Relaxed surfaces of Hf5N4As2 (R-3m)

Miller indices refer to the conventional cell with roughly a = 3.2 Å, c = 51.4 Å. A slab's termination, or an adsorbate's site, needn't be the most stable one. Unless it was free, the lattice is the bulk crystal's, which may come from another functional.

A (0001) slab (2 As, 5 Hf and 4 N atoms), relaxed in r2SCAN:
11
Lattice="3.1909 0 0 -1.5955 2.7634 0 0 0 29.7201" pbc="T T F"
As 0 0 7.499
Hf 1.595 0.921 9.589
N 0 1.842 10.805
Hf 0 0 12.191
N 0 1.842 13.598
Hf 1.595 0.921 14.86
N 0 0 16.122
Hf 0 1.842 17.529
N 0 0 18.916
Hf 1.595 0.921 20.131
As 0 1.842 22.221
